Relaxed structures: Fm-3m KF(100) on C2/c SrSiO3(100)

6 cells of KF(100) on 1 of SrSiO3(100), with [011] along [010]; the film is strained by −2.8% and −4.6% in the plane and +1.5% along its normal. The learned potential PET-MAD placed the film on the substrate, for up to three pairs of terminations. DFT then relaxed up to 6 Å on each side of the interface, with the rest of the substrate held and the rest of the film rigid, and the same atoms of each slab alone.

The interface (42 F, 42 K, 72 O, 24 Si and 24 Sr atoms), relaxed in r2SCAN+rVV10:
204
Lattice="7.1194 0 0 0 10.8777 0 0 0 56" pbc="T T F"
Sr 5.67 2.992 7.459
O 6.206 7.157 7.627
O 0.709 1.945 7.667
Si 0.362 0.789 8.728
O 6.585 4.634 8.72
Si 6.876 6.24 8.695
O 0.664 10.13 8.746
O 5.779 0.897 8.818
O 1.413 6.303 8.893
Sr 5.413 8.992 9.098
Sr 1.811 3.714 9.35
O 4.064 2.702 9.383
O 3.287 8.087 9.776
Si 4.756 1.405 10.045
Si 2.422 6.818 10.115
O 0.947 1.409 10.179
O 6.258 6.758 10.18
O 4.009 0.137 10.607
O 3.092 5.458 10.663
Sr 1.895 9.872 11.017
Sr 5.306 4.573 11.17
O 5.733 1.956 11.277
O 1.4 7.297 11.37
Si 0.261 1.991 11.577
O 0.652 3.54 11.621
Si 6.873 7.415 11.575
O 6.493 8.963 11.574
O 0.564 0.951 12.731
O 6.486 6.378 12.725
Sr 1.78 5.245 12.994
Sr 5.34 10.683 12.994
O 4.236 4.111 13.302
O 2.884 9.55 13.302
O 4.216 1.493 14.402
Si 3.863 3.049 14.43
O 2.903 6.932 14.402
Si 3.256 8.488 14.43
O 2.208 3.151 14.627
O 4.912 8.59 14.627
Sr 1.718 0.532 14.863
Sr 5.401 5.971 14.863
O 0.46 4.958 15.313
O 6.659 10.397 15.313
Si 1.192 3.652 15.853
O 4.501 3.652 15.853
O 2.618 9.091 15.853
Si 5.928 9.091 15.853
O 0.46 2.345 16.392
O 6.659 7.784 16.392
Sr 5.401 1.332 16.842
Sr 1.718 6.771 16.842
O 2.208 4.153 17.079
O 4.912 9.591 17.079
O 2.903 0.372 17.304
Si 3.863 4.255 17.275
O 4.216 5.81 17.304
Si 3.256 9.694 17.275
O 4.236 3.193 18.403
O 2.884 8.632 18.403
Sr 1.78 2.059 18.711
Sr 5.34 7.498 18.711
O 6.443 0.925 19.02
O 0.676 6.364 19.02
O 0.657 3.746 20.119
Si 0.303 5.302 20.147
O 6.463 9.185 20.119
Si 6.816 10.741 20.147
O 5.767 5.404 20.344
O 1.352 10.843 20.344
Sr 5.278 2.785 20.58
Sr 1.841 8.224 20.58
O 3.1 1.773 21.03
O 4.02 7.211 21.03
Si 2.368 0.466 21.57
O 6.178 0.466 21.57
O 0.942 5.905 21.57
Si 4.751 5.905 21.57
O 4.02 4.599 22.11
O 3.1 10.037 22.11
Sr 1.841 3.586 22.559
Sr 5.278 9.025 22.559
O 1.352 0.967 22.796
O 5.767 6.406 22.796
Si 6.816 1.069 22.992
O 6.463 2.625 23.021
Si 0.303 6.508 22.992
O 0.657 8.064 23.021
O 6.443 0.007 24.12
O 0.676 5.446 24.12
Sr 5.34 4.312 24.428
Sr 1.78 9.751 24.428
O 2.961 3.174 24.685
O 4.246 8.62 24.755
O 2.932 0.581 25.816
Si 3.318 2.133 25.833
O 4.207 5.996 25.842
Si 3.861 7.553 25.871
O 2.197 7.644 26.031
O 4.956 2.213 26.099
Sr 1.699 5.025 26.286
Sr 5.409 10.502 26.37
O 0.465 9.484 26.673
O 6.636 4.056 26.841
O 2.647 2.753 27.22
Si 1.16 8.164 27.222
O 4.468 8.14 27.313
Si 5.939 2.715 27.369
O 6.779 1.445 27.809
O 0.393 6.873 27.75
Sr 1.803 0.435 28.103
Sr 5.342 5.84 28.303
O 2.135 8.665 28.472
O 4.889 3.2 28.575
Si 3.23 3.282 28.698
Si 3.8 8.729 28.735
O 2.884 4.853 28.757
O 4.131 10.281 28.791
O 2.617 2.291 29.77
O 4.096 7.638 29.862
Sr 1.677 6.576 29.965
F 6.629 5.508 30.349
K 0.256 3.037 30.871
K 3.835 0.301 31.312
F 1.285 8.572 31.473
F 5.548 1.933 32.241
K 3.485 3.46 32.178
F 1.95 5.598 32.173
K 6.585 7.144 32.369
K 0.065 10.771 32.361
F 1.863 1.589 32.514
K 3.38 7.728 32.484
F 5.226 9.286 32.648
K 5.348 1.785 34.868
F 3.591 3.674 34.873
K 1.743 5.39 34.902
F 7.083 7.248 34.933
K 1.772 1.84 35.045
F 3.561 7.229 35.023
F 0.032 10.842 35.068
F 7.081 3.657 35.22
K 1.776 9.078 35.194
K 5.31 9.14 35.18
F 3.514 10.873 35.24
K 5.334 5.406 35.258
K 3.552 0.003 37.787
K 7.111 0.003 37.787
F 1.772 1.816 37.787
F 5.332 1.816 37.787
K 3.552 3.629 37.787
K 7.111 3.629 37.787
F 1.772 5.442 37.787
F 5.332 5.442 37.787
K 3.552 7.254 37.787
K 7.111 7.254 37.787
F 1.772 9.068 37.787
F 5.332 9.068 37.787
F 3.552 0.003 40.463
F 7.111 0.003 40.463
K 1.772 1.816 40.463
K 5.332 1.816 40.463
F 3.552 3.629 40.463
F 7.111 3.629 40.463
K 1.772 5.442 40.463
K 5.332 5.442 40.463
F 3.552 7.254 40.463
F 7.111 7.254 40.463
K 1.772 9.068 40.463
K 5.332 9.068 40.463
K 3.552 0.003 43.14
K 7.111 0.003 43.14
F 1.772 1.816 43.14
F 5.332 1.816 43.14
K 3.552 3.629 43.14
K 7.111 3.629 43.14
F 1.772 5.442 43.14
F 5.332 5.442 43.14
K 3.552 7.254 43.14
K 7.111 7.254 43.14
F 1.772 9.068 43.14
F 5.332 9.068 43.14
F 0 0.01 45.827
F 3.56 0.01 45.827
K 1.781 1.822 45.821
K 5.34 1.822 45.821
F 0 3.636 45.827
F 3.56 3.636 45.827
K 1.781 5.448 45.821
K 5.34 5.448 45.821
F 0 7.262 45.827
F 3.56 7.262 45.827
K 1.781 9.074 45.821
K 5.34 9.074 45.821
K 3.552 0.002 48.504
K 7.112 0.002 48.504
F 1.772 1.815 48.482
F 5.332 1.815 48.482
K 3.552 3.628 48.504
K 7.112 3.628 48.504
F 1.772 5.441 48.482
F 5.332 5.441 48.482
K 3.552 7.254 48.504
K 7.112 7.254 48.504
F 1.772 9.067 48.482
F 5.332 9.067 48.482

The strained slab of Fm-3m KF(100) alone (42 F and 42 K atoms), relaxed in r2SCAN+rVV10:
84
Lattice="7.1194 0 0 0 10.8777 0 0 0 30.24" pbc="T T F"
K 0.004 0.007 7.081
K 3.564 0.002 7.075
F 1.785 1.816 7.106
F 5.344 1.819 7.094
K 0.006 3.631 7.073
K 3.565 3.632 7.079
F 1.785 5.443 7.097
F 5.346 5.444 7.096
K 0.009 7.257 7.07
K 3.568 7.257 7.072
F 1.784 9.069 7.099
F 5.346 9.07 7.1
F 0.003 0.008 9.763
F 3.565 0.008 9.767
K 1.785 1.818 9.772
K 5.344 1.823 9.776
F 0.004 3.635 9.766
F 3.564 3.634 9.764
K 1.785 5.447 9.774
K 5.345 5.448 9.765
F 0.005 7.26 9.763
F 3.563 7.26 9.762
K 1.785 9.073 9.773
K 5.344 9.07 9.771
K 0.004 0.007 12.452
K 3.564 0.007 12.452
F 1.784 1.82 12.452
F 5.344 1.82 12.452
K 0.004 3.633 12.452
K 3.564 3.633 12.452
F 1.784 5.446 12.452
F 5.344 5.446 12.452
K 0.004 7.258 12.452
K 3.564 7.258 12.452
F 1.784 9.072 12.452
F 5.344 9.072 12.452
F 0.004 0.007 15.129
F 3.564 0.007 15.129
K 1.784 1.82 15.129
K 5.344 1.82 15.129
F 0.004 3.633 15.129
F 3.564 3.633 15.129
K 1.784 5.446 15.129
K 5.344 5.446 15.129
F 0.004 7.258 15.129
F 3.564 7.258 15.129
K 1.784 9.072 15.129
K 5.344 9.072 15.129
K 0.004 0.007 17.806
K 3.564 0.007 17.806
F 1.784 1.82 17.806
F 5.344 1.82 17.806
K 0.004 3.633 17.806
K 3.564 3.633 17.806
F 1.784 5.446 17.806
F 5.344 5.446 17.806
K 0.004 7.258 17.806
K 3.564 7.258 17.806
F 1.784 9.072 17.806
F 5.344 9.072 17.806
F 0.013 0.014 20.492
F 3.572 0.014 20.492
K 1.793 1.827 20.486
K 5.353 1.827 20.486
F 0.013 3.64 20.492
F 3.572 3.64 20.492
K 1.793 5.452 20.486
K 5.353 5.452 20.486
F 0.013 7.266 20.492
F 3.572 7.266 20.492
K 1.793 9.078 20.486
K 5.353 9.078 20.486
F 1.785 1.819 23.147
F 5.344 1.819 23.147
F 1.785 5.445 23.147
F 5.344 5.445 23.147
F 1.785 9.071 23.147
F 5.344 9.071 23.147
K 0.005 0.006 23.17
K 3.565 0.006 23.17
K 0.005 3.632 23.17
K 3.565 3.632 23.17
K 0.005 7.258 23.17
K 3.565 7.258 23.17
